Relaxed structures from a DFT study of these cases:
- Hf(NO3)4 adsorbed on amorphous MoO3 with 4.1 OH per nm² (a model of molybdenum's native oxide)
- the reaction O-H* + Hf(NO3)4 → O-Hf(NO3)3* + HNO3 on amorphous MoO3 with 4.1 OH per nm² (a model of molybdenum's native oxide)
- the reaction Hf(NO3)4 → Hf(NO3)3* + NO3* on amorphous MoO3 with 4.1 OH per nm² (a model of molybdenum's native oxide)

They can include metastable forms and reference structures, such as a clean host or a free molecule. Learned potentials proposed many of the starting structures, and made any amorphous part.

A slab (H6HfMo24N4O87), relaxed in r2SCAN+rVV10 with the first 43 atoms held:
122
Lattice="13 0 0 -6.5 11.2583 0 0 0 35" pbc="T T F"
O -2.15 4.494 6
O -0.95 9.185 7.228
O 8.567 1.091 7.396
Mo -2.117 4.834 7.626
O -1.539 6.527 7.747
O 6.435 5.624 7.984
O 9.152 5.327 8.115
O -0.499 4.086 8.322
O 10.257 3.019 8.43
O 5.812 8.746 8.506
O 2.169 2.164 8.592
O 3.189 4.625 8.637
Mo -1.074 8.255 8.609
O 0.763 7.199 8.722
Mo 8.962 1.84 8.828
O 2.924 8.847 8.979
O 7.749 3.328 9.081
Mo 7.602 5.463 9.164
O -2.623 8.65 9.317
O 4.824 2.537 9.488
Mo 2.947 3.269 9.6
O 0.022 9.267 9.84
O 9.829 0.616 9.915
O -0.38 1.605 9.936
O 7.693 7.056 9.885
Mo 1.635 8.255 9.87
Mo -0.29 3.282 9.985
O -5.095 9.765 10.029
O 7.378 1.193 10.089
Mo 6.277 8.704 10.109
O -2.503 11.09 10.23
Mo 6.331 2.698 10.397
O 1.331 3.843 10.587
O 6.424 4.612 10.554
O -1.199 6.78 10.633
O 5.244 7.024 10.683
O 5.21 9.742 10.908
Mo -3.538 9.984 10.949
O 9.081 5.018 10.977
O -1.529 3.874 11.064
O 2.178 7.141 11.236
O 3.85 4.557 11.278
O 2.118 9.838 11.312
O 3.035 2.057 11.455
Mo 9.032 0.247 11.623
O 9.1 2.447 11.678
Mo 4.91 5.757 11.886
O -2.714 8.585 11.975
O 5.982 2.452 12.058
Mo 9.685 4.03 12.263
Mo -1.517 7.228 12.261
O -4.082 10.901 12.345
O 7.083 8.302 12.37
O 10.328 0.192 12.669
O 7.548 0.525 12.839
O 0.15 7.727 12.779
O -2.162 5.745 12.936
O 0.844 2.045 13.017
Mo 2.742 1.703 13.142
O 6.075 5.066 13.13
O 3.923 6.671 13.066
Mo 1.943 7.054 13.204
O 11.087 3.118 13.511
O 4.575 0.735 13.594
O 8.56 4.365 13.569
O 1.501 5.541 13.793
O 3.328 3.091 13.885
Mo 6.29 1.158 13.987
Mo 7.068 8.363 14.111
Mo -0.526 2.275 14.256
O -1.897 8 14.446
O 2.205 8.15 14.489
O 6.593 2.839 14.651
O -4.509 9.141 14.738
O 5.665 9.206 14.748
O 7.218 6.661 14.769
O 11.966 0.744 14.923
O 2.171 0.753 14.885
Mo 6.862 4.725 14.862
H -2.248 10.718 14.892
H 2.88 9.46 15.128
O 6.582 0.196 15.323
O 3.338 10.292 15.433
O 0.091 3.235 15.513
O -2.454 10.379 15.787
O 5.502 4.904 15.904
H -0.659 4.782 15.984
Mo -2.431 8.38 16.045
O 8.168 4.603 16.102
O -1.431 5.368 16.152
H 8.514 6.884 16.184
O -3.549 6.816 16.445
Mo 4.895 10.441 16.365
Mo -4.362 11.062 16.417
O 1.469 5.981 16.547
O 10.327 2.951 16.58
O -6.095 10.685 16.634
Mo 10.014 4.619 16.831
N 2.573 5.7 16.883
O 3.547 6.547 16.938
O -1.113 8.152 17.03
H 10.726 1.476 17.161
O 2.926 4.512 17.258
O -3.812 9.313 17.338
O 4.871 9.146 17.418
O 10.956 0.557 17.474
O 6.382 6.717 17.515
O 2.489 0.918 17.605
O 5.099 2.982 17.649
O 7.032 1.989 17.911
H -4.468 8.815 17.866
N 6.338 2.951 18.001
Hf 4.848 5.146 18.066
O 6.753 4.094 18.438
O 9.96 4.831 18.49
N 6.618 7.088 18.725
O 7.423 7.944 18.998
O 3.344 5.968 19.491
O 5.932 6.471 19.586
O 4.395 4.165 19.957
N 3.516 5.031 20.357
O 2.944 4.961 21.392

A slab (H6HfMo24N4O87), relaxed in r2SCAN+rVV10 with the first 43 atoms held:
122
Lattice="13 0 0 -6.5 11.2583 0 0 0 35" pbc="T T F"
O -2.15 4.494 6
O -0.95 9.185 7.228
O 8.567 1.091 7.396
Mo -2.117 4.834 7.626
O -1.539 6.527 7.747
O 6.435 5.624 7.984
O 9.152 5.327 8.115
O -0.499 4.086 8.322
O 10.257 3.019 8.43
O 5.812 8.746 8.506
O 2.169 2.164 8.592
O 3.189 4.625 8.637
Mo -1.074 8.255 8.609
O 0.763 7.199 8.722
Mo 8.962 1.84 8.828
O 2.924 8.847 8.979
O 7.749 3.328 9.081
Mo 7.602 5.463 9.164
O -2.623 8.65 9.317
O 4.824 2.537 9.488
Mo 2.947 3.269 9.6
O 0.022 9.267 9.84
O 9.829 0.616 9.915
O -0.38 1.605 9.936
O 7.693 7.056 9.885
Mo 1.635 8.255 9.87
Mo -0.29 3.282 9.985
O -5.095 9.765 10.029
O 7.378 1.193 10.089
Mo 6.277 8.704 10.109
O -2.503 11.09 10.23
Mo 6.331 2.698 10.397
O 1.331 3.843 10.587
O 6.424 4.612 10.554
O -1.199 6.78 10.633
O 5.244 7.024 10.683
O 5.21 9.742 10.908
Mo -3.538 9.984 10.949
O 9.081 5.018 10.977
O -1.529 3.874 11.064
O 2.178 7.141 11.236
O 3.85 4.557 11.278
O 2.118 9.838 11.312
O 3.046 2.052 11.452
Mo 9.016 0.25 11.621
O 9.098 2.458 11.677
Mo 4.914 5.755 11.887
O -2.702 8.592 11.983
O 5.971 2.455 12.054
Mo 9.708 4.031 12.25
Mo -1.511 7.228 12.261
O 7.118 8.334 12.339
O -4.078 10.903 12.345
O 10.317 0.206 12.661
O 7.534 0.547 12.834
O 0.148 7.726 12.785
O -2.14 5.734 12.933
O 0.865 2.056 12.994
Mo 2.769 1.701 13.14
O 6.103 5.076 13.099
O 3.921 6.663 13.076
Mo 1.961 7.071 13.219
O 11.112 3.103 13.482
O 4.581 0.728 13.601
O 8.615 4.377 13.591
O 3.343 3.102 13.866
O 1.492 5.601 13.891
Mo 6.295 1.177 14.007
Mo 7.087 8.372 14.081
Mo -0.497 2.277 14.231
O -1.944 7.967 14.476
O 2.2 8.224 14.456
O 6.65 2.873 14.618
O 7.315 6.66 14.688
O -4.535 9.205 14.729
O 5.641 9.15 14.706
Mo 6.953 4.763 14.829
O 12.001 0.736 14.884
O 2.132 0.773 14.893
H -2.254 10.726 14.918
H 2.846 9.542 15.028
O 6.637 0.191 15.312
O 3.324 10.371 15.317
O 0.103 3.255 15.487
O 5.576 5.011 15.844
O -2.486 10.375 15.802
H -0.683 4.764 15.895
O 8.189 4.615 16.149
Mo -2.433 8.382 16.078
O -1.407 5.382 16.15
O 4.465 1.841 16.253
Mo 4.859 10.455 16.29
Mo -4.415 11.044 16.398
O 10.361 2.948 16.493
O -3.516 6.811 16.563
O 6.86 10.615 16.587
H 8.534 6.937 16.731
Mo 10.045 4.604 16.826
O 3.73 6.579 16.835
N 4.575 2.808 16.951
O -1.074 8.214 17.018
H 10.74 1.493 17.089
O 3.64 3.66 17.135
O 4.752 9.15 17.328
O -3.837 9.309 17.346
O 10.942 0.568 17.411
O 6.624 6.772 17.518
O 5.667 3.109 17.551
O 1.756 7.171 17.579
O 2.344 0.858 17.651
N 2.765 6.563 17.7
H -4.498 8.883 17.929
Hf 5.004 5.209 17.98
O 10.015 4.736 18.494
N 6.409 7.437 18.605
O 3.038 5.8 18.708
O 7.115 8.349 18.953
O 6.795 4.742 19.218
O 5.407 7.037 19.259
O 4.822 4.26 19.92
N 6.098 4.194 20.156
O 6.561 3.693 21.124

A slab (H6HfMo24N4O87), relaxed in r2SCAN+rVV10 with the first 43 atoms held:
122
Lattice="13 0 0 -6.5 11.2583 0 0 0 35" pbc="T T F"
O -2.15 4.494 6
O -0.95 9.185 7.228
O 8.567 1.091 7.396
Mo -2.117 4.834 7.626
O -1.539 6.527 7.747
O 6.435 5.624 7.984
O 9.152 5.327 8.115
O -0.499 4.086 8.322
O 10.257 3.019 8.43
O 5.812 8.746 8.506
O 2.169 2.164 8.592
O 3.189 4.625 8.637
Mo -1.074 8.255 8.609
O 0.763 7.199 8.722
Mo 8.962 1.84 8.828
O 2.924 8.847 8.979
O 7.749 3.328 9.081
Mo 7.602 5.463 9.164
O -2.623 8.65 9.317
O 4.824 2.537 9.488
Mo 2.947 3.269 9.6
O 0.022 9.267 9.84
O 9.829 0.616 9.915
O -0.38 1.605 9.936
O 7.693 7.056 9.885
Mo 1.635 8.255 9.87
Mo -0.29 3.282 9.985
O -5.095 9.765 10.029
O 7.378 1.193 10.089
Mo 6.277 8.704 10.109
O -2.503 11.09 10.23
Mo 6.331 2.698 10.397
O 1.331 3.843 10.587
O 6.424 4.612 10.554
O -1.199 6.78 10.633
O 5.244 7.024 10.683
O 5.21 9.742 10.908
Mo -3.538 9.984 10.949
O 9.081 5.018 10.977
O -1.529 3.874 11.064
O 2.178 7.141 11.236
O 3.85 4.557 11.278
O 2.118 9.838 11.312
O 3.044 2.057 11.455
Mo 9.033 0.245 11.625
O 9.1 2.451 11.683
Mo 4.905 5.761 11.889
O -2.713 8.585 11.98
O 5.981 2.449 12.056
Mo 9.694 4.032 12.258
Mo -1.515 7.228 12.26
O -4.075 10.903 12.347
O 7.08 8.351 12.396
O 10.326 0.19 12.677
O 7.551 0.524 12.84
O 0.143 7.745 12.771
O -2.143 5.733 12.936
O 0.865 2.055 13.027
Mo 2.768 1.709 13.144
O 6.09 5.062 13.098
O 3.928 6.682 13.072
Mo 1.978 7.174 13.218
O 11.092 3.104 13.498
O 4.582 0.744 13.603
O 8.578 4.381 13.575
O 3.342 3.108 13.876
Mo 6.303 1.169 13.992
O 1.531 5.783 14.054
Mo 7.062 8.393 14.138
Mo -0.504 2.307 14.257
O 2.265 8.465 14.289
O -1.928 7.968 14.468
O 6.629 2.85 14.631
O 7.196 6.669 14.741
Mo 6.897 4.749 14.832
O -4.512 9.154 14.781
O 5.671 9.245 14.792
O 2.198 0.769 14.9
H -2.232 10.702 14.896
O 12.019 0.783 14.96
H 2.899 9.639 15.114
O 6.596 0.213 15.332
O 0.095 3.318 15.486
O 3.374 10.421 15.516
O 5.502 4.9 15.84
O -2.435 10.371 15.794
H -0.71 4.782 15.955
O 8.166 4.623 16.11
Mo -2.433 8.374 16.069
O -1.443 5.392 16.208
Mo 4.942 10.517 16.422
Mo -4.32 11.087 16.435
O 3.686 6.581 16.467
O -3.558 6.829 16.532
O 10.333 2.96 16.572
H 8.478 6.957 16.558
O -6.052 10.726 16.675
Mo 9.998 4.619 16.859
O -1.09 8.165 17.024
H 10.781 1.537 17.214
O 2.206 8.031 17.182
N 3.041 7.214 17.396
O -3.786 9.336 17.38
O 11.043 0.631 17.544
O 5.029 3.015 17.521
O 6.43 6.781 17.495
O 4.909 9.206 17.462
O 2.556 0.947 17.614
O 2.763 4.347 17.777
O 6.954 2.049 17.903
N 6.239 3.001 17.943
Hf 4.771 5.255 17.877
H -4.422 8.871 17.956
O 6.614 4.151 18.402
O 9.917 4.796 18.521
O 3.411 6.856 18.572
N 6.603 7.051 18.746
N 2.777 3.983 19.016
O 7.423 7.849 19.123
O 1.89 3.407 19.548
O 5.841 6.401 19.518
O 3.875 4.329 19.62

A slab (H6HfMo24N4O87), relaxed in r2SCAN+rVV10 with the first 43 atoms held:
122
Lattice="13 0 0 -6.5 11.2583 0 0 0 35" pbc="T T F"
O -2.15 4.494 6
O -0.95 9.185 7.228
O 8.567 1.091 7.396
Mo -2.117 4.834 7.626
O -1.539 6.527 7.747
O 6.435 5.624 7.984
O 9.152 5.327 8.115
O -0.499 4.086 8.322
O 10.257 3.019 8.43
O 5.812 8.746 8.506
O 2.169 2.164 8.592
O 3.189 4.625 8.637
Mo -1.074 8.255 8.609
O 0.763 7.199 8.722
Mo 8.962 1.84 8.828
O 2.924 8.847 8.979
O 7.749 3.328 9.081
Mo 7.602 5.463 9.164
O -2.623 8.65 9.317
O 4.824 2.537 9.488
Mo 2.947 3.269 9.6
O 0.022 9.267 9.84
O 9.829 0.616 9.915
O -0.38 1.605 9.936
O 7.693 7.056 9.885
Mo 1.635 8.255 9.87
Mo -0.29 3.282 9.985
O -5.095 9.765 10.029
O 7.378 1.193 10.089
Mo 6.277 8.704 10.109
O -2.503 11.09 10.23
Mo 6.331 2.698 10.397
O 1.331 3.843 10.587
O 6.424 4.612 10.554
O -1.199 6.78 10.633
O 5.244 7.024 10.683
O 5.21 9.742 10.908
Mo -3.538 9.984 10.949
O 9.081 5.018 10.977
O -1.529 3.874 11.064
O 2.178 7.141 11.236
O 3.85 4.557 11.278
O 2.118 9.838 11.312
O 3.036 2.049 11.452
Mo 9.026 0.251 11.623
O 9.09 2.447 11.689
Mo 4.906 5.764 11.884
O -2.71 8.589 11.977
O 5.972 2.446 12.056
Mo 9.682 4.035 12.269
Mo -1.51 7.232 12.259
O 7.13 8.283 12.341
O -4.085 10.902 12.347
O 10.328 0.196 12.662
O 0.159 7.732 12.774
O 7.544 0.525 12.854
O -2.143 5.746 12.937
O 0.86 2.045 13.036
Mo 2.757 1.694 13.137
O 6.144 5.143 13.076
O 3.915 6.664 13.077
Mo 1.945 7.049 13.215
O 11.099 3.097 13.514
O 4.572 0.712 13.598
O 8.604 4.377 13.597
O 1.478 5.553 13.826
O 3.357 3.081 13.87
Mo 6.28 1.174 13.985
Mo 7.097 8.381 14.078
Mo -0.522 2.262 14.26
O -1.882 8.006 14.449
O 2.196 8.15 14.502
O 6.521 2.873 14.622
O -4.491 9.173 14.719
O 5.676 9.24 14.654
O 7.245 6.713 14.813
O 11.962 0.729 14.918
O 2.178 0.762 14.914
Mo 6.774 4.752 14.87
H -2.233 10.705 14.941
H 2.858 9.48 15.055
O 6.582 0.254 15.352
O 3.328 10.311 15.354
O 0.05 3.224 15.542
O 5.365 5.042 15.715
O -2.454 10.36 15.829
H 8.527 6.84 15.928
H -0.814 4.63 15.956
Mo -2.451 8.347 16.043
O -1.541 5.272 16.144
O 8.048 4.587 16.167
Mo 4.883 10.398 16.297
O -3.595 6.808 16.373
Mo -4.374 11.041 16.418
O -6.107 10.652 16.619
O 10.199 2.912 16.725
Mo 9.885 4.591 16.858
O 3.09 3.705 16.99
O -1.163 8.078 17.059
H 10.681 1.384 17.221
O 4.847 9.023 17.248
O -3.845 9.274 17.344
O 10.934 0.456 17.475
O 2.474 0.868 17.641
O 5.076 3.287 17.813
N 3.936 3.908 17.785
H -4.532 8.753 17.787
O 6.804 5.822 18.266
O 9.819 4.927 18.506
O 3.844 4.785 18.744
O 7.048 7.901 18.909
O 7.44 3.029 18.987
N 6.611 6.803 19.084
Hf 5.805 4.332 19.574
N 8.151 3.262 20.051
O 5.916 6.472 20.107
O 9.168 2.717 20.295
O 5.042 2.555 20.579
O 7.596 4.155 20.813
O 4.806 4.485 21.496
N 4.589 3.212 21.606
O 4.047 2.707 22.526

A slab (H6HfMo24N4O87), relaxed in r2SCAN+rVV10 with the first 43 atoms held:
122
Lattice="13 0 0 -6.5 11.2583 0 0 0 35" pbc="T T F"
O -2.15 4.494 6
O -0.95 9.185 7.228
O 8.567 1.091 7.396
Mo -2.117 4.834 7.626
O -1.539 6.527 7.747
O 6.435 5.624 7.984
O 9.152 5.327 8.115
O -0.499 4.086 8.322
O 10.257 3.019 8.43
O 5.812 8.746 8.506
O 2.169 2.164 8.592
O 3.189 4.625 8.637
Mo -1.074 8.255 8.609
O 0.763 7.199 8.722
Mo 8.962 1.84 8.828
O 2.924 8.847 8.979
O 7.749 3.328 9.081
Mo 7.602 5.463 9.164
O -2.623 8.65 9.317
O 4.824 2.537 9.488
Mo 2.947 3.269 9.6
O 0.022 9.267 9.84
O 9.829 0.616 9.915
O -0.38 1.605 9.936
O 7.693 7.056 9.885
Mo 1.635 8.255 9.87
Mo -0.29 3.282 9.985
O -5.095 9.765 10.029
O 7.378 1.193 10.089
Mo 6.277 8.704 10.109
O -2.503 11.09 10.23
Mo 6.331 2.698 10.397
O 1.331 3.843 10.587
O 6.424 4.612 10.554
O -1.199 6.78 10.633
O 5.244 7.024 10.683
O 5.21 9.742 10.908
Mo -3.538 9.984 10.949
O 9.081 5.018 10.977
O -1.529 3.874 11.064
O 2.178 7.141 11.236
O 3.85 4.557 11.278
O 2.118 9.838 11.312
O 3.034 2.044 11.448
Mo 9.025 0.251 11.623
O 9.089 2.445 11.688
Mo 4.904 5.765 11.883
O -2.708 8.591 11.981
O 5.971 2.445 12.055
Mo 9.68 4.033 12.268
Mo -1.511 7.23 12.259
O 7.139 8.289 12.345
O -4.083 10.901 12.349
O 10.325 0.195 12.665
O 0.157 7.732 12.777
O 7.544 0.524 12.856
O -2.144 5.747 12.939
Mo 2.767 1.697 13.136
O 0.869 2.047 13.051
O 6.146 5.148 13.072
O 3.913 6.665 13.077
Mo 1.943 7.048 13.216
O 11.104 3.099 13.511
O 4.575 0.71 13.6
O 8.602 4.375 13.595
O 1.477 5.552 13.824
O 3.374 3.089 13.851
Mo 6.282 1.174 13.989
Mo 7.104 8.387 14.082
Mo -0.519 2.27 14.267
O -1.886 7.988 14.464
O 2.195 8.147 14.504
O 6.524 2.875 14.617
O -4.483 9.171 14.734
O 5.686 9.254 14.653
O 7.235 6.718 14.817
O 11.966 0.734 14.921
O 2.201 0.772 14.925
Mo 6.763 4.755 14.867
H -2.223 10.691 14.953
H 2.861 9.47 15.066
O 6.585 0.258 15.357
O 3.331 10.3 15.369
O 0.046 3.233 15.55
O 5.354 5.033 15.714
O -2.446 10.348 15.841
H -0.811 4.635 16.013
H 8.524 6.833 15.95
Mo -2.453 8.334 16.057
O 8.041 4.594 16.156
O -1.537 5.273 16.216
Mo 4.892 10.404 16.299
O -3.602 6.798 16.402
Mo -4.359 11.048 16.425
O -6.092 10.672 16.621
O 10.187 2.893 16.655
O 2.995 3.564 16.795
Mo 9.869 4.564 16.858
O -1.163 8.07 17.072
H 10.667 1.379 17.217
O 4.889 9.034 17.256
O -3.841 9.276 17.364
O 10.94 0.46 17.478
O 4.978 2.955 17.498
N 3.846 3.583 17.61
O 2.496 0.867 17.655
H -4.52 8.766 17.826
O 6.646 5.364 18.357
O 7.419 2.563 18.53
O 9.754 4.813 18.518
O 3.77 4.24 18.73
N 6.441 6.198 19.327
O 6.798 7.332 19.299
Hf 5.752 3.652 19.411
N 8.162 2.626 19.595
O 9.226 2.12 19.685
O 5.079 1.681 20.059
O 5.822 5.657 20.317
O 7.593 3.304 20.542
N 4.635 2.105 21.205
O 4.808 3.382 21.347
O 4.134 1.41 22.018

A slab (H5HfMo24N3O84), relaxed in r2SCAN+rVV10 with the first 43 atoms held:
117
Lattice="13 0 0 -6.5 11.2583 0 0 0 35" pbc="T T F"
O -2.151 4.494 6
O -0.95 9.185 7.228
O 8.567 1.091 7.396
Mo -2.117 4.834 7.626
O -1.539 6.527 7.747
O 6.435 5.624 7.984
O 9.152 5.327 8.115
O -0.499 4.087 8.322
O 10.257 3.019 8.429
O 5.813 8.746 8.506
O 2.169 2.164 8.592
O 3.189 4.625 8.637
Mo -1.074 8.255 8.609
O 0.763 7.199 8.722
Mo 8.963 1.84 8.828
O 2.924 8.847 8.979
O 7.749 3.328 9.081
Mo 7.602 5.463 9.164
O -2.623 8.65 9.317
O 4.824 2.537 9.488
Mo 2.947 3.269 9.6
O 0.022 9.267 9.84
O 9.829 0.616 9.915
O -0.38 1.605 9.936
O 7.693 7.056 9.885
Mo 1.635 8.255 9.87
Mo -0.291 3.282 9.985
O -5.095 9.765 10.029
O 7.378 1.193 10.089
Mo 6.277 8.704 10.109
O -2.503 11.09 10.23
Mo 6.331 2.698 10.397
O 1.331 3.843 10.587
O 6.424 4.612 10.554
O -1.199 6.78 10.633
O 5.244 7.024 10.683
O 5.21 9.742 10.908
Mo -3.538 9.984 10.949
O 9.081 5.018 10.977
O -1.529 3.874 11.064
O 2.178 7.141 11.236
O 3.85 4.557 11.278
O 2.118 9.838 11.312
O 3.026 2.056 11.447
Mo 9.021 0.251 11.619
O 9.075 2.454 11.696
Mo 4.915 5.754 11.884
O -2.708 8.59 11.97
O 5.97 2.453 12.057
Mo 9.673 4.039 12.276
Mo -1.505 7.235 12.258
O 7.169 8.251 12.307
O -4.089 10.907 12.344
O 10.321 0.204 12.66
O 7.526 0.516 12.829
O 0.166 7.725 12.768
O -2.141 5.754 12.945
O 0.843 2.086 13.03
Mo 2.738 1.712 13.132
O 6.115 5.1 13.112
O 3.919 6.655 13.07
Mo 1.945 7.024 13.212
O 11.071 3.082 13.523
O 4.551 0.741 13.603
O 8.607 4.393 13.61
O 1.471 5.52 13.794
O 3.341 3.097 13.867
Mo 6.279 1.157 13.978
Mo 7.097 8.37 14.041
Mo -0.542 2.257 14.26
O -1.853 8.071 14.415
O 2.185 8.104 14.517
O 5.679 9.256 14.54
O 6.611 2.835 14.65
O -4.488 9.142 14.718
O 7.187 6.705 14.811
O 11.949 0.713 14.888
O 2.119 0.781 14.885
Mo 6.763 4.725 14.9
H -2.273 10.804 14.921
H 2.833 9.469 15.02
O 6.553 0.163 15.293
O 3.294 10.309 15.298
O -0.035 3.218 15.577
O 5.353 4.925 15.752
H 8.528 6.878 15.752
O -2.49 10.436 15.804
H -0.903 4.547 16
Mo -2.47 8.434 15.984
O 8.043 4.665 16.241
O -1.594 5.245 16.172
Mo 4.851 10.362 16.249
O -3.622 6.886 16.258
Mo -4.424 11.081 16.407
O 6.858 10.634 16.593
Mo 9.823 4.826 17.009
O -1.222 8.118 17.038
O 4.833 8.91 17.082
O 10.071 3.109 17.272
O 8.23 1.146 17.402
O -3.839 9.343 17.351
O 10.9 0.324 17.472
O 2.375 0.936 17.61
O 6.311 2.17 17.639
H -4.501 8.829 17.825
N 7.429 1.957 17.997
O 9.795 5.474 18.548
Hf 9.94 1.554 18.769
O 7.973 2.539 19.015
O -1.023 2.396 19.099
O 2.323 11.234 19.786
N -1.413 3.162 20.056
O 10.867 0.292 20.345
O 10.302 3.077 20.264
N 3.305 10.848 20.545
O -0.7 3.876 20.678
O 3.227 9.956 21.319

A slab (H6HfMo24N4O87), relaxed in r2SCAN+rVV10 with the first 43 atoms held:
122
Lattice="13 0 0 -6.5 11.2583 0 0 0 35" pbc="T T F"
O -2.151 4.494 6
O -0.95 9.185 7.228
O 8.567 1.091 7.396
Mo -2.117 4.834 7.626
O -1.539 6.527 7.747
O 6.435 5.624 7.984
O 9.152 5.327 8.115
O -0.499 4.087 8.322
O 10.257 3.019 8.429
O 5.813 8.746 8.506
O 2.169 2.164 8.592
O 3.189 4.625 8.637
Mo -1.074 8.255 8.609
O 0.763 7.199 8.722
Mo 8.963 1.84 8.828
O 2.924 8.847 8.979
O 7.749 3.328 9.081
Mo 7.602 5.463 9.164
O -2.623 8.65 9.317
O 4.824 2.537 9.488
Mo 2.947 3.269 9.6
O 0.022 9.267 9.84
O 9.829 0.616 9.915
O -0.38 1.605 9.936
O 7.693 7.056 9.885
Mo 1.635 8.255 9.87
Mo -0.291 3.282 9.985
O -5.095 9.765 10.029
O 7.378 1.193 10.089
Mo 6.277 8.704 10.109
O -2.503 11.09 10.23
Mo 6.331 2.698 10.397
O 1.331 3.843 10.587
O 6.424 4.612 10.554
O -1.199 6.78 10.633
O 5.244 7.024 10.683
O 5.21 9.742 10.908
Mo -3.538 9.984 10.949
O 9.081 5.018 10.977
O -1.529 3.874 11.064
O 2.178 7.141 11.236
O 3.85 4.557 11.278
O 2.118 9.838 11.312
O 2.993 2.06 11.488
Mo 9.021 0.254 11.627
O 9.094 2.447 11.71
Mo 4.92 5.755 11.886
O -2.628 8.63 11.973
O 5.984 2.464 12.055
Mo 9.665 4.044 12.281
Mo -1.48 7.254 12.269
O -4.139 10.885 12.314
O 6.959 8.148 12.355
O 10.311 0.194 12.686
O 0.241 7.741 12.746
O 7.54 0.522 12.83
O -2.178 5.807 12.938
O 0.765 2.066 12.993
O 6.07 5.126 13.124
O 3.869 6.69 13.063
Mo 2.695 1.661 13.18
Mo 1.933 6.945 13.155
O 4.568 0.748 13.536
O 11.125 3.221 13.51
O 1.436 5.391 13.487
O 8.582 4.401 13.595
Mo 6.27 1.168 13.974
O 3.234 3.033 13.983
Mo 7.277 8.322 14.047
O -4.082 8.764 14.16
Mo -0.525 2.351 14.255
O -1.644 7.989 14.511
O 6.556 2.846 14.635
O 2.093 0.567 14.731
O 2.109 7.816 14.729
H -2.388 10.696 14.726
O 6.152 9.548 14.78
O 11.888 0.807 14.932
O 7.135 6.716 14.865
Mo 6.766 4.724 14.966
H 2.562 8.672 15.015
O 6.563 0.204 15.306
O 3.465 9.893 15.388
O 0.176 3.292 15.472
O -2.491 10.419 15.656
O 5.361 4.924 15.831
Mo -2.53 8.44 15.946
Mo 4.951 10.444 16.018
H 8.557 6.786 16.085
O 8.043 4.611 16.217
H -0.593 4.748 16.218
O -3.488 6.686 16.234
O 10.287 3.005 16.328
O -1.331 5.375 16.357
Mo 2.336 0.212 16.553
O -4.368 9.113 16.653
Mo 10.011 4.64 16.796
O 0.595 0.086 17.037
H 10.742 1.489 17.018
O 2.77 1.762 17.006
O -1.469 8.331 17.222
O 10.928 0.572 17.334
O 5.267 9.538 17.447
H -4.576 8.913 17.582
O -3.189 10.782 18.132
O 5.104 0.835 18.218
O -0.389 2.265 18.395
O 9.896 4.633 18.461
Hf 12.433 0.087 18.879
N 4.278 0.254 18.869
N 0.697 2.434 19.068
O 1.265 3.468 19.17
O 7.335 9.686 19.152
O 1.092 1.33 19.622
O 4.148 10.342 19.684
O 4.151 0.148 20.051
O 11.084 1.105 20.266
N 10.29 0.092 20.412
N 7.33 9.684 20.464
O 6.533 10.562 20.927
O 9.34 0.093 21.12
O -5.011 8.939 21.108
